Relaxed structures from a DFT study of B at the Σ3 (111)[1-10] symmetric tilt grain boundary in bcc W

They can include metastable forms and reference structures, such as a clean host or a free molecule. Learned potentials proposed many of the starting structures, and made any amorphous part.

A periodic cell (1 B and 128 W atoms), relaxed in r2SCAN:
129
Lattice="12.676 0 0 0 12.676 0 0 0 12.676" pbc="T T T"
W 0.022 0.014 0
W 3.15 0.013 0
B 1.586 1.578 0
W 0.021 3.142 0.001
W 3.15 3.141 0.001
W 6.332 3.159 0.001
W 9.516 3.159 0
W 0.005 6.323 0
W 3.167 6.323 0.001
W 6.337 6.329 0
W 9.51 6.329 0
W 0.005 9.508 0
W 3.167 9.508 0.001
W 6.338 9.502 0.001
W 9.51 9.502 0
W 6.332 12.673 0.001
W 9.516 12.673 0
W 4.755 1.578 1.605
W 7.924 1.578 1.583
W 11.093 1.578 1.605
W 1.586 4.746 1.605
W 4.758 4.75 1.586
W 7.924 4.746 1.583
W 11.09 4.75 1.587
W 1.585 7.916 1.582
W 4.754 7.916 1.583
W 7.924 7.916 1.58
W 11.093 7.916 1.582
W 1.586 11.086 1.605
W 4.758 11.082 1.587
W 7.924 11.086 1.582
W 11.09 11.082 1.586
W 1.586 1.578 1.966
W 3.209 3.2 3.22
W 6.347 3.164 3.17
W 9.501 3.164 3.17
W 12.64 3.2 3.22
W -0.001 6.338 3.17
W 3.173 6.338 3.17
W 6.342 6.334 3.165
W 9.506 6.334 3.165
W -0.001 9.493 3.17
W 3.172 9.493 3.17
W 6.342 9.498 3.166
W 9.506 9.498 3.165
W 3.208 12.631 3.22
W 12.639 12.632 3.22
W 6.346 12.668 3.17
W 9.501 12.667 3.17
W 7.924 7.916 4.749
W 1.586 1.578 4.815
W 4.77 1.578 4.769
W 7.924 1.578 4.753
W 11.078 1.578 4.769
W 1.586 4.762 4.769
W 4.77 4.763 4.76
W 7.924 4.75 4.752
W 11.078 4.762 4.761
W 1.585 7.916 4.753
W 4.758 7.916 4.752
W 11.089 7.916 4.751
W 1.586 11.07 4.769
W 4.771 11.07 4.761
W 7.924 11.081 4.751
W 11.077 11.069 4.761
W 3.183 3.175 6.338
W 6.349 3.168 6.338
W 9.499 3.168 6.338
W 12.665 3.175 6.338
W 3.176 6.34 6.338
W 6.344 6.337 6.338
W 9.503 6.337 6.338
W 12.672 6.34 6.338
W 3.176 9.491 6.338
W 6.345 9.495 6.339
W 9.503 9.495 6.339
W 12.671 9.491 6.339
W 3.183 12.657 6.339
W 6.349 12.664 6.338
W 9.499 12.664 6.339
W 12.665 12.657 6.339
W 1.586 1.578 7.862
W 4.77 1.578 7.907
W 7.923 1.578 7.924
W 11.078 1.578 7.908
W 1.586 4.762 7.908
W 4.771 4.762 7.916
W 7.923 4.751 7.926
W 11.077 4.762 7.916
W 1.586 7.916 7.924
W 4.758 7.916 7.926
W 7.924 7.916 7.928
W 11.089 7.916 7.925
W 1.586 11.07 7.908
W 4.77 11.07 7.916
W 7.924 11.081 7.925
W 11.077 11.069 7.916
W 3.209 3.2 9.456
W 6.347 3.165 9.507
W 9.501 3.164 9.507
W 12.639 3.201 9.456
W 0 6.338 9.507
W 3.173 6.338 9.507
W 6.342 6.334 9.512
W 9.506 6.334 9.511
W -0.001 9.493 9.507
W 3.173 9.494 9.507
W 6.342 9.498 9.512
W 9.506 9.498 9.512
W 3.208 12.632 9.457
W 12.639 12.631 9.457
W 6.347 12.668 9.507
W 9.501 12.667 9.507
W 1.585 1.578 10.71
W 4.755 1.578 11.072
W 7.924 1.578 11.094
W 11.093 1.578 11.072
W 1.585 4.746 11.072
W 4.758 4.75 11.09
W 7.924 4.746 11.095
W 11.09 4.75 11.09
W 1.586 7.915 11.094
W 4.754 7.916 11.095
W 7.924 7.916 11.097
W 11.094 7.916 11.094
W 1.586 11.086 11.072
W 4.758 11.082 11.09
W 7.924 11.086 11.094
W 11.09 11.082 11.091

A periodic cell (1 B and 127 W atoms), relaxed in r2SCAN:
128
Lattice="12.676 0 0 0 12.676 0 0 0 12.676" pbc="T T T"
W 3.142 0.017 0.003
W 6.338 0.002 0.003
W 9.534 0.016 0.002
W 0 3.15 0.002
W 3.163 3.17 0.002
W 6.337 3.171 0.003
W 9.512 3.17 0.002
W 0 6.335 0.003
W 3.171 6.342 0.003
W 6.338 6.34 0.003
W 9.505 6.341 0.003
W -0.001 9.475 0.003
W 3.164 9.513 0.003
W 6.338 9.51 0.003
W 9.511 9.512 0.003
B 12.673 11.92 0.006
W 1.574 1.586 1.579
W 4.755 1.583 1.584
W 7.92 1.583 1.585
W 11.1 1.585 1.576
W 1.583 4.761 1.586
W 4.75 4.752 1.587
W 7.924 4.751 1.586
W 11.092 4.76 1.586
W 1.587 7.921 1.591
W 4.753 7.926 1.587
W 7.922 7.926 1.587
W 11.087 7.92 1.591
W 1.561 11.1 1.564
W 4.75 11.094 1.587
W 7.925 11.093 1.587
W 11.112 11.098 1.566
W -0.001 0.016 3.143
W 3.16 0.003 3.164
W 6.337 0.003 3.171
W 9.515 0.004 3.163
W 0 3.171 3.166
W 3.159 3.16 3.163
W 6.338 3.171 3.171
W 9.516 3.16 3.163
W -0.001 6.341 3.173
W 3.168 6.338 3.172
W 6.337 6.341 3.173
W 9.506 6.338 3.172
W 0 9.512 3.167
W 3.166 9.511 3.169
W 6.338 9.513 3.17
W 9.51 9.511 3.169
W 1.581 1.583 4.758
W 4.75 1.585 4.753
W 7.925 1.585 4.753
W 11.094 1.583 4.757
W 1.583 4.752 4.754
W 4.753 4.753 4.756
W 7.922 4.752 4.756
W 11.092 4.751 4.754
W 1.584 7.926 4.756
W 4.752 7.925 4.755
W 7.923 7.926 4.755
W 11.091 7.926 4.756
W 1.583 11.093 4.753
W 4.75 11.097 4.754
W 7.924 11.097 4.753
W 11.091 11.093 4.753
W 0 0.002 6.34
W 3.167 0.003 6.342
W 6.338 0.002 6.341
W 9.508 0.004 6.34
W 0 3.171 6.34
W 3.168 3.171 6.341
W 6.337 3.171 6.341
W 9.507 3.171 6.34
W -0.001 6.34 6.341
W 3.17 6.341 6.341
W 6.338 6.337 6.341
W 9.505 6.342 6.341
W -0.001 9.51 6.341
W 3.166 9.513 6.341
W 6.338 9.508 6.341
W 9.509 9.513 6.34
W 1.582 1.583 7.924
W 4.75 1.585 7.928
W 7.926 1.585 7.928
W 11.094 1.583 7.923
W 1.582 4.752 7.927
W 4.753 4.753 7.926
W 7.923 4.752 7.925
W 11.093 4.752 7.928
W 1.584 7.926 7.926
W 4.752 7.926 7.926
W 7.923 7.925 7.926
W 11.091 7.926 7.925
W 1.583 11.093 7.928
W 4.751 11.097 7.928
W 7.925 11.097 7.927
W 11.092 11.093 7.928
W 0 0.017 9.537
W 3.16 0.004 9.518
W 6.338 0.004 9.511
W 9.515 0.004 9.518
W 0 3.17 9.516
W 3.159 3.161 9.519
W 6.338 3.171 9.51
W 9.516 3.161 9.518
W 0 6.342 9.508
W 3.169 6.339 9.509
W 6.338 6.342 9.508
W 9.507 6.338 9.509
W 0 9.513 9.514
W 3.165 9.512 9.513
W 6.338 9.514 9.512
W 9.509 9.512 9.513
W 1.576 1.586 11.103
W 4.755 1.583 11.096
W 7.921 1.583 11.097
W 11.1 1.584 11.103
W 1.583 4.76 11.095
W 4.751 4.751 11.096
W 7.924 4.752 11.095
W 11.092 4.76 11.095
W 1.588 7.92 11.091
W 4.753 7.926 11.094
W 7.922 7.926 11.093
W 11.087 7.92 11.09
W 1.561 11.099 11.118
W 4.751 11.093 11.095
W 7.925 11.093 11.094
W 11.115 11.099 11.118

A periodic cell (1 B and 120 W atoms), relaxed in r2SCAN with the first 20 atoms held:
121
Lattice="8.9633 0 0 4.4816 7.7624 0 0 0 28.1601" pbc="T T T"
W 0 0 0
W 4.482 0 0
W 2.241 3.881 0
W 6.722 3.881 0
W 4.482 2.587 1.243
W 8.963 2.587 1.243
W 6.722 6.469 1.243
W 11.204 6.469 1.243
W 2.241 1.294 1.998
W 6.722 1.294 1.998
W 4.482 5.175 1.998
W 8.963 5.175 1.998
W 2.241 1.294 26.162
W 6.722 1.294 26.162
W 4.482 5.175 26.162
W 8.963 5.175 26.162
W 4.482 2.587 26.917
W 8.963 2.587 26.917
W 6.722 6.469 26.917
W 11.204 6.469 26.917
W 0 0 2.895
W 2.241 3.881 2.895
W 6.723 3.881 2.895
W 8.964 7.761 2.895
W 4.482 2.586 3.854
W 8.964 2.586 3.857
W 6.723 6.467 3.857
W 11.205 6.467 3.856
W 2.241 1.291 4.738
W 6.725 1.291 4.738
W 4.483 5.174 4.739
W 8.964 5.172 4.742
W 2.243 3.879 5.649
W 6.724 3.878 5.649
W 4.483 7.759 5.65
W 8.966 7.759 5.649
W 4.483 2.585 6.575
W 8.966 2.585 6.579
W 6.724 6.468 6.579
W 11.206 6.466 6.578
W 2.241 1.291 7.48
W 6.726 1.291 7.484
W 4.483 5.175 7.484
W 8.965 5.173 7.483
W 2.243 3.881 8.407
W 6.727 3.881 8.407
W 4.481 7.76 8.412
W 8.967 7.76 8.407
W 4.485 2.585 9.294
W 8.968 2.585 9.321
W 6.726 6.468 9.321
W 11.206 6.466 9.32
W 2.241 1.29 10.193
W 6.726 1.297 10.204
W 4.49 5.169 10.204
W 8.963 5.17 10.211
W 6.737 3.884 11.163
W 11.199 3.885 11.159
W 8.968 7.747 11.159
W 4.48 7.755 11.168
W 4.477 2.578 12.009
W 8.965 2.589 12.083
W 6.73 6.46 12.084
W 11.209 6.465 12.075
W 2.2 1.263 12.807
W 6.745 1.296 12.833
W 4.501 5.183 12.832
W 8.975 5.174 12.834
W 4.507 0.043 14.08
B 3.876 2.231 14.08
W 2.297 3.872 14.08
W 6.729 3.878 14.08
W 13.437 7.752 14.08
W 6.744 1.295 15.328
W 4.498 5.182 15.328
W 8.972 5.174 15.326
W 2.198 1.263 15.352
W 8.964 2.588 16.077
W 6.728 6.46 16.076
W 11.208 6.464 16.085
W 4.475 2.578 16.151
W 6.735 3.883 16.996
W 11.197 3.884 17.002
W 8.967 7.747 17.001
W 4.479 7.755 16.992
W 8.962 5.17 17.949
W 2.24 1.289 17.967
W 6.725 1.296 17.956
W 4.489 5.169 17.956
W 8.966 2.585 18.839
W 6.725 6.467 18.839
W 11.205 6.466 18.84
W 4.484 2.584 18.866
W 4.48 7.759 19.748
W 2.242 3.881 19.753
W 6.726 3.88 19.753
W 8.966 7.759 19.753
W 2.24 1.29 20.68
W 6.726 1.291 20.676
W 4.483 5.174 20.676
W 8.965 5.172 20.677
W 4.482 2.585 21.585
W 8.965 2.584 21.581
W 6.723 6.467 21.581
W 11.204 6.466 21.582
W 2.242 3.879 22.511
W 6.723 3.878 22.512
W 4.482 7.759 22.51
W 8.965 7.759 22.511
W 2.24 1.291 23.422
W 6.724 1.291 23.422
W 4.483 5.174 23.421
W 8.963 5.172 23.418
W 4.481 2.586 24.306
W 8.964 2.586 24.303
W 6.723 6.467 24.304
W 11.204 6.467 24.304
W 0 -0.001 25.265
W 2.24 3.881 25.265
W 6.723 3.881 25.265
W 8.964 7.761 25.265

A periodic cell (1 B and 120 W atoms), relaxed in r2SCAN with the first 20 atoms held:
121
Lattice="8.9633 0 0 4.4816 7.7624 0 0 0 28.1601" pbc="T T T"
W 0 0 0
W 4.482 0 0
W 2.241 3.881 0
W 6.722 3.881 0
W 4.482 2.587 1.243
W 8.963 2.587 1.243
W 6.722 6.469 1.243
W 11.204 6.469 1.243
W 2.241 1.294 1.998
W 6.722 1.294 1.998
W 4.482 5.175 1.998
W 8.963 5.175 1.998
W 2.241 1.294 26.162
W 6.722 1.294 26.162
W 4.482 5.175 26.162
W 8.963 5.175 26.162
W 4.482 2.587 26.917
W 8.963 2.587 26.917
W 6.722 6.469 26.917
W 11.204 6.469 26.917
W 0 -0.001 2.894
W 2.24 3.881 2.895
W 6.723 3.881 2.895
W 8.963 7.762 2.895
W 4.481 2.587 3.854
W 8.963 2.586 3.856
W 6.722 6.468 3.857
W 11.204 6.468 3.857
W 2.24 1.291 4.738
W 6.722 1.291 4.738
W 4.481 5.175 4.738
W 8.963 5.174 4.742
W 2.239 3.878 5.649
W 6.722 3.878 5.649
W 4.481 7.761 5.649
W 8.962 7.759 5.648
W 4.48 2.587 6.574
W 8.962 2.587 6.578
W 6.72 6.467 6.579
W 11.204 6.467 6.579
W 2.238 1.292 7.484
W 6.722 1.291 7.484
W 4.48 5.176 7.48
W 8.961 5.173 7.484
W 8.962 0.003 8.412
W 6.723 3.88 8.407
W 11.2 3.88 8.407
W 8.961 7.76 8.407
W 4.48 2.586 9.294
W 8.961 2.586 9.32
W 6.72 6.466 9.32
W 11.203 6.466 9.32
W 2.244 1.288 10.204
W 6.716 1.288 10.204
W 4.48 5.176 10.193
W 8.961 5.177 10.211
W 8.961 0.003 11.169
W 6.732 3.883 11.158
W 11.191 3.883 11.158
W 8.962 7.747 11.164
W 4.479 2.594 12.006
W 8.961 2.582 12.075
W 6.726 6.463 12.084
W 11.197 6.463 12.083
W 2.235 1.271 12.832
W 6.724 1.271 12.832
W 4.48 5.22 12.808
W 8.962 5.163 12.834
W 8.96 0.009 14.08
B 4.479 3.278 14.08
W 2.268 3.835 14.08
W 6.69 3.835 14.08
W 8.96 7.758 14.08
W 2.233 1.272 15.327
W 6.722 1.271 15.328
W 8.959 5.163 15.326
W 4.477 5.22 15.352
W 8.96 2.582 16.085
W 6.724 6.463 16.076
W 11.195 6.463 16.076
W 4.478 2.594 16.154
W 8.96 0.003 16.991
W 6.73 3.883 17.002
W 11.189 3.883 17.002
W 8.959 7.747 16.996
W 8.96 5.176 17.949
W 2.242 1.288 17.956
W 6.714 1.288 17.956
W 4.478 5.176 17.967
W 8.96 2.586 18.84
W 6.718 6.466 18.84
W 11.202 6.466 18.84
W 4.479 2.586 18.866
W 8.961 0.003 19.748
W 6.722 3.88 19.753
W 11.199 3.88 19.753
W 8.961 7.76 19.753
W 2.237 1.291 20.676
W 6.722 1.291 20.676
W 4.48 5.175 20.68
W 8.961 5.173 20.676
W 4.48 2.587 21.586
W 8.961 2.587 21.582
W 6.719 6.467 21.581
W 11.203 6.467 21.581
W 2.238 3.878 22.511
W 6.722 3.878 22.511
W 4.48 7.761 22.51
W 8.962 7.759 22.512
W 2.239 1.291 23.422
W 6.721 1.291 23.422
W 4.48 5.174 23.422
W 8.962 5.174 23.418
W 4.481 2.587 24.306
W 8.963 2.586 24.304
W 6.722 6.468 24.303
W 11.203 6.467 24.303
W 0 -0.001 25.266
W 2.24 3.881 25.265
W 6.723 3.881 25.265
W 8.963 7.762 25.265

A periodic cell (1 B and 120 W atoms), relaxed in r2SCAN with the first 20 atoms held:
121
Lattice="8.9633 0 0 4.4816 7.7624 0 0 0 28.1601" pbc="T T T"
W 0 0 0
W 4.482 0 0
W 2.241 3.881 0
W 6.722 3.881 0
W 4.482 2.587 1.243
W 8.963 2.587 1.243
W 6.722 6.469 1.243
W 11.204 6.469 1.243
W 2.241 1.294 1.998
W 6.722 1.294 1.998
W 4.482 5.175 1.998
W 8.963 5.175 1.998
W 2.241 1.294 26.162
W 6.722 1.294 26.162
W 4.482 5.175 26.162
W 8.963 5.175 26.162
W 4.482 2.587 26.917
W 8.963 2.587 26.917
W 6.722 6.469 26.917
W 11.204 6.469 26.917
W -0.001 0 2.896
W 4.48 0 2.898
W 2.24 3.881 2.896
W 6.721 3.881 2.897
W 4.48 2.587 3.857
W 8.961 2.587 3.854
W 6.72 6.468 3.857
W 11.202 6.468 3.857
W 2.238 1.292 4.742
W 6.72 1.292 4.741
W 4.479 5.173 4.742
W 8.961 5.174 4.741
W 11.201 3.878 5.649
W 13.442 7.76 5.649
W 6.719 3.878 5.65
W 8.96 7.76 5.65
W 4.478 2.585 6.58
W 8.959 2.587 6.58
W 6.72 6.468 6.58
W 11.199 6.468 6.579
W 2.24 1.29 7.484
W 6.714 1.29 7.483
W 4.476 5.174 7.481
W 8.959 5.178 7.483
W 4.475 0 8.414
W 6.715 3.882 8.408
W 11.2 3.881 8.407
W 13.44 7.76 8.408
W 4.475 2.584 9.321
W 8.959 2.585 9.301
W 6.718 6.47 9.321
W 11.195 6.47 9.321
W 2.228 1.296 10.222
W 6.721 1.297 10.213
W 4.474 5.173 10.202
W 8.956 5.166 10.213
W 4.471 0 11.169
W 6.709 3.883 11.156
W 11.198 3.878 11.152
W 13.439 7.76 11.153
W 8.954 2.585 12.046
W 4.473 2.576 12.067
W 6.721 6.471 12.068
W 11.185 6.473 12.057
W 6.706 1.292 12.85
W 4.471 5.174 12.815
W 8.952 5.179 12.848
W 2.242 1.287 12.876
W 2.262 3.915 14.012
W 4.458 7.716 14.013
W 6.676 3.902 14.057
W 8.956 7.759 14.08
W 8.951 2.588 14.757
W 4.463 5.178 15.322
W 2.28 1.263 15.404
W 6.65 1.265 15.353
W 8.944 5.243 15.352
W 4.475 2.596 16.084
W 6.706 6.459 16.084
W 11.201 6.463 16.079
B 9.625 2.198 16.786
W 8.961 0.06 16.948
W 11.143 3.843 16.948
W 6.744 3.861 16.946
W 8.969 7.754 17.004
W 4.485 5.168 17.94
W 2.305 1.251 18.029
W 6.712 1.298 17.952
W 8.95 5.173 17.951
W 4.489 2.6 18.837
W 6.712 6.449 18.837
W 11.219 6.455 18.828
W 8.971 2.578 18.87
W 2.249 3.883 19.74
W 6.724 3.877 19.738
W 4.482 7.749 19.741
W 8.978 7.751 19.748
W 2.254 1.283 20.697
W 6.722 1.286 20.673
W 4.485 5.17 20.669
W 8.967 5.173 20.674
W 4.484 2.585 21.58
W 8.967 2.583 21.583
W 6.723 6.463 21.58
W 11.209 6.463 21.579
W 2.243 3.878 22.506
W 6.726 3.876 22.503
W 4.482 7.757 22.507
W 8.969 7.756 22.508
W 2.241 1.291 23.419
W 6.725 1.291 23.414
W 4.484 5.171 23.413
W 8.965 5.171 23.414
W 4.484 2.586 24.302
W 8.965 2.584 24.307
W 6.724 6.465 24.302
W 11.206 6.466 24.302
W 2.242 3.881 25.261
W 6.722 3.88 25.261
W 4.481 7.761 25.261
W 8.964 7.761 25.261

A periodic cell (120 W atoms), relaxed in r2SCAN with the first 20 atoms held:
120
Lattice="8.9633 0 0 4.4816 7.7624 0 0 0 28.1601" pbc="T T T"
W 0 0 0
W 4.482 0 0
W 2.241 3.881 0
W 6.722 3.881 0
W 4.482 2.587 1.243
W 8.963 2.587 1.243
W 6.722 6.469 1.243
W 11.204 6.469 1.243
W 2.241 1.294 1.998
W 6.722 1.294 1.998
W 4.482 5.175 1.998
W 8.963 5.175 1.998
W 2.241 1.294 26.162
W 6.722 1.294 26.162
W 4.482 5.175 26.162
W 8.963 5.175 26.162
W 4.482 2.587 26.917
W 8.963 2.587 26.917
W 6.722 6.469 26.917
W 11.204 6.469 26.917
W 2.242 3.881 2.9
W 6.723 3.881 2.901
W 4.482 7.761 2.9
W 8.964 7.761 2.902
W 4.483 2.586 3.861
W 8.965 2.586 3.858
W 6.723 6.467 3.861
W 11.205 6.467 3.862
W 2.242 1.291 4.747
W 6.724 1.291 4.747
W 4.483 5.173 4.748
W 8.965 5.173 4.747
W 2.243 3.877 5.66
W 6.725 3.877 5.659
W 4.484 7.76 5.659
W 8.966 7.759 5.66
W 4.485 2.584 6.589
W 8.966 2.584 6.591
W 6.726 6.466 6.589
W 11.206 6.466 6.589
W 2.247 1.289 7.498
W 6.723 1.289 7.498
W 4.484 5.172 7.493
W 8.966 5.175 7.498
W 2.244 3.879 8.421
W 6.726 3.879 8.421
W 4.485 7.759 8.421
W 8.967 7.76 8.426
W 4.486 2.584 9.336
W 8.967 2.584 9.319
W 6.727 6.465 9.337
W 11.208 6.466 9.337
W 2.237 1.294 10.232
W 6.734 1.294 10.232
W 4.486 5.171 10.211
W 8.967 5.161 10.233
W 2.247 3.877 11.178
W 6.726 3.877 11.178
W 4.486 7.755 11.179
W 8.968 7.757 11.179
W 4.487 2.573 12.079
W 8.968 2.581 12.1
W 6.734 6.467 12.081
W 11.202 6.467 12.081
W 4.487 5.168 12.824
W 2.258 1.282 12.88
W 6.715 1.282 12.88
W 8.968 5.182 12.879
W 2.258 3.883 14.07
W 6.714 3.883 14.07
W 4.486 7.742 14.072
W 8.968 7.756 14.062
W 8.967 2.583 14.838
W 4.485 5.171 15.319
W 2.292 1.262 15.384
W 6.679 1.261 15.383
W 8.967 5.224 15.383
W 4.486 2.589 16.089
W 6.721 6.461 16.089
W 11.213 6.461 16.089
W 6.748 3.863 16.95
W 11.185 3.863 16.95
W 8.967 0.023 16.951
W 8.967 7.759 17
W 4.485 5.172 17.944
W 2.225 1.302 17.957
W 6.745 1.302 17.957
W 8.967 5.15 17.956
W 4.485 2.593 18.83
W 8.966 2.586 18.826
W 6.719 6.462 18.83
W 11.213 6.462 18.83
W 2.245 3.88 19.734
W 6.724 3.88 19.734
W 4.485 7.76 19.733
W 8.966 7.761 19.734
W 2.247 1.289 20.668
W 6.721 1.289 20.668
W 4.484 5.174 20.662
W 8.966 5.178 20.669
W 4.484 2.585 21.574
W 8.965 2.586 21.559
W 6.725 6.468 21.574
W 11.205 6.468 21.574
W 2.243 3.879 22.497
W 6.724 3.879 22.497
W 4.483 7.76 22.498
W 8.965 7.761 22.501
W 2.239 1.293 23.413
W 6.727 1.293 23.412
W 4.483 5.173 23.409
W 8.965 5.17 23.412
W 4.482 2.587 24.298
W 8.964 2.587 24.302
W 6.723 6.468 24.299
W 11.206 6.467 24.299
W 2.242 3.881 25.259
W 6.722 3.881 25.259
W 4.482 7.761 25.26
W 8.964 7.761 25.257

A periodic cell (1 B and 119 W atoms), relaxed in r2SCAN with the first 20 atoms held:
120
Lattice="8.9633 0 0 4.4816 7.7624 0 0 0 28.1601" pbc="T T T"
W 0 0 0
W 4.482 0 0
W 2.241 3.881 0
W 6.722 3.881 0
W 4.482 2.587 1.243
W 8.963 2.587 1.243
W 6.722 6.469 1.243
W 11.204 6.469 1.243
W 2.241 1.294 1.998
W 6.722 1.294 1.998
W 4.482 5.175 1.998
W 8.963 5.175 1.998
W 2.241 1.294 26.162
W 6.722 1.294 26.162
W 4.482 5.175 26.162
W 8.963 5.175 26.162
W 4.482 2.587 26.917
W 8.963 2.587 26.917
W 6.722 6.469 26.917
W 11.204 6.469 26.917
W 2.245 3.881 2.917
W 6.725 3.881 2.916
W 4.485 7.76 2.917
W 8.966 7.761 2.919
W 4.486 2.585 3.875
W 8.97 2.585 3.873
W 6.727 6.466 3.875
W 11.21 6.466 3.875
W 2.247 1.291 4.775
W 6.731 1.292 4.775
W 4.489 5.171 4.778
W 8.97 5.169 4.775
W 2.251 3.874 5.691
W 6.731 3.876 5.69
W 4.493 7.758 5.691
W 8.971 7.759 5.69
W 4.492 2.581 6.627
W 8.976 2.583 6.634
W 6.736 6.467 6.627
W 11.215 6.464 6.623
W 2.256 1.287 7.538
W 6.736 1.287 7.528
W 4.496 5.169 7.531
W 8.977 5.171 7.528
W 2.261 3.869 8.469
W 6.737 3.876 8.471
W 4.504 7.756 8.468
W 8.976 7.759 8.475
W 4.495 2.576 9.385
W 8.987 2.577 9.393
W 6.742 6.468 9.386
W 11.221 6.461 9.377
W 2.233 1.3 10.348
W 6.762 1.294 10.258
W 8.984 5.146 10.258
W 4.506 5.165 10.263
W 4.487 0.001 11.231
W 2.278 3.867 11.243
W 6.755 3.865 11.214
W 4.514 7.742 11.241
W 11.222 6.459 12.131
W 4.47 2.546 12.172
W 6.755 6.513 12.18
B 2.746 1.018 12.634
W 9.333 2.374 12.587
W 6.752 1.306 12.82
W 8.967 5.146 12.817
W 4.534 5.149 12.853
W 4.467 0.006 14.046
W 6.752 3.858 14.036
W 11.195 3.954 14.083
W 13.363 7.723 14.088
W 2.229 1.29 14.892
W 6.693 1.272 15.281
W 4.446 5.182 15.314
W 8.959 5.194 15.279
W 4.433 2.574 15.966
W 8.966 2.576 15.965
W 6.701 6.503 15.959
W 11.182 6.47 16.073
W 4.436 0.015 16.911
W 8.971 0.021 16.92
W 11.18 3.849 16.918
W 6.706 3.882 16.924
W 2.222 1.295 17.823
W 6.703 1.306 17.889
W 4.473 5.173 17.901
W 8.936 5.174 17.888
W 4.459 2.585 18.775
W 8.952 2.587 18.775
W 6.707 6.478 18.775
W 11.186 6.471 18.784
W 4.463 0.006 19.686
W 8.953 0.007 19.685
W 6.709 3.883 19.692
W 11.188 3.878 19.684
W 2.229 1.294 20.613
W 6.709 1.294 20.627
W 4.468 5.177 20.63
W 8.951 5.177 20.627
W 4.468 2.588 21.532
W 8.954 2.588 21.531
W 6.711 6.472 21.532
W 11.193 6.469 21.538
W 4.471 0.001 22.473
W 8.956 0.001 22.473
W 6.714 3.88 22.471
W 11.194 3.879 22.472
W 2.234 1.293 23.384
W 6.715 1.295 23.384
W 4.476 5.175 23.385
W 8.956 5.175 23.384
W 4.476 2.588 24.285
W 8.958 2.588 24.286
W 6.717 6.468 24.285
W 11.199 6.469 24.284
W 4.478 0 25.242
W 8.96 0 25.242
W 6.719 3.882 25.244
W 11.201 3.882 25.242

A periodic cell (120 W atoms), relaxed in r2SCAN with the first 20 atoms held:
120
Lattice="8.9633 0 0 4.4816 7.7624 0 0 0 28.1601" pbc="T T T"
W 0 0 0
W 4.482 0 0
W 2.241 3.881 0
W 6.722 3.881 0
W 4.482 2.587 1.243
W 8.963 2.587 1.243
W 6.722 6.469 1.243
W 11.204 6.469 1.243
W 2.241 1.294 1.998
W 6.722 1.294 1.998
W 4.482 5.175 1.998
W 8.963 5.175 1.998
W 2.241 1.294 26.162
W 6.722 1.294 26.162
W 4.482 5.175 26.162
W 8.963 5.175 26.162
W 4.482 2.587 26.917
W 8.963 2.587 26.917
W 6.722 6.469 26.917
W 11.204 6.469 26.917
W 2.242 3.88 2.902
W 6.724 3.88 2.902
W 4.483 7.761 2.902
W 8.964 7.761 2.902
W 4.484 2.584 3.861
W 8.965 2.584 3.861
W 6.724 6.465 3.861
W 11.206 6.465 3.861
W 2.244 1.289 4.75
W 6.725 1.289 4.75
W 4.484 5.17 4.75
W 8.966 5.17 4.75
W 2.244 3.875 5.657
W 6.726 3.875 5.658
W 4.485 7.756 5.658
W 8.967 7.756 5.658
W 4.486 2.581 6.59
W 8.968 2.581 6.59
W 6.727 6.462 6.59
W 11.209 6.462 6.59
W 2.245 1.287 7.492
W 6.727 1.286 7.492
W 4.486 5.168 7.492
W 8.968 5.168 7.492
W 2.246 3.874 8.424
W 6.728 3.874 8.424
W 4.487 7.755 8.424
W 8.969 7.756 8.424
W 4.488 2.579 9.332
W 8.969 2.579 9.331
W 6.729 6.46 9.332
W 11.21 6.46 9.332
W 2.247 1.284 10.22
W 6.729 1.284 10.22
W 4.488 5.165 10.22
W 8.97 5.165 10.22
W 2.248 3.87 11.179
W 6.73 3.87 11.179
W 4.489 7.751 11.179
W 8.97 7.751 11.179
W 4.489 2.575 12.083
W 8.971 2.575 12.084
W 6.73 6.456 12.084
W 11.211 6.456 12.084
W 2.249 1.282 12.837
W 6.73 1.282 12.837
W 4.49 5.162 12.838
W 8.971 5.162 12.838
W 2.247 3.87 14.08
W 6.728 3.87 14.08
W 4.487 7.751 14.08
W 8.969 7.753 14.08
W 2.244 1.282 15.322
W 6.726 1.282 15.322
W 4.485 5.162 15.322
W 8.966 5.163 15.322
W 4.485 2.575 16.077
W 8.967 2.576 16.076
W 6.726 6.457 16.076
W 11.208 6.457 16.076
W 2.244 3.87 16.981
W 6.726 3.87 16.981
W 4.485 7.752 16.981
W 8.967 7.752 16.981
W 2.244 1.284 17.94
W 6.726 1.284 17.94
W 4.485 5.166 17.94
W 8.967 5.166 17.94
W 4.485 2.579 18.829
W 8.966 2.579 18.829
W 6.726 6.461 18.829
W 11.207 6.461 18.829
W 2.244 3.875 19.736
W 6.726 3.875 19.736
W 4.485 7.756 19.736
W 8.966 7.756 19.736
W 2.244 1.287 20.668
W 6.725 1.287 20.668
W 4.485 5.168 20.668
W 8.966 5.168 20.668
W 4.484 2.581 21.571
W 8.965 2.582 21.57
W 6.725 6.463 21.57
W 11.206 6.463 21.57
W 2.243 3.875 22.502
W 6.724 3.875 22.502
W 4.483 7.756 22.502
W 8.965 7.756 22.502
W 2.242 1.289 23.41
W 6.724 1.289 23.41
W 4.483 5.17 23.41
W 8.965 5.17 23.41
W 4.483 2.584 24.299
W 8.964 2.584 24.299
W 6.723 6.466 24.299
W 11.205 6.466 24.299
W 2.241 3.88 25.258
W 6.723 3.88 25.258
W 4.482 7.761 25.258
W 8.964 7.761 25.258
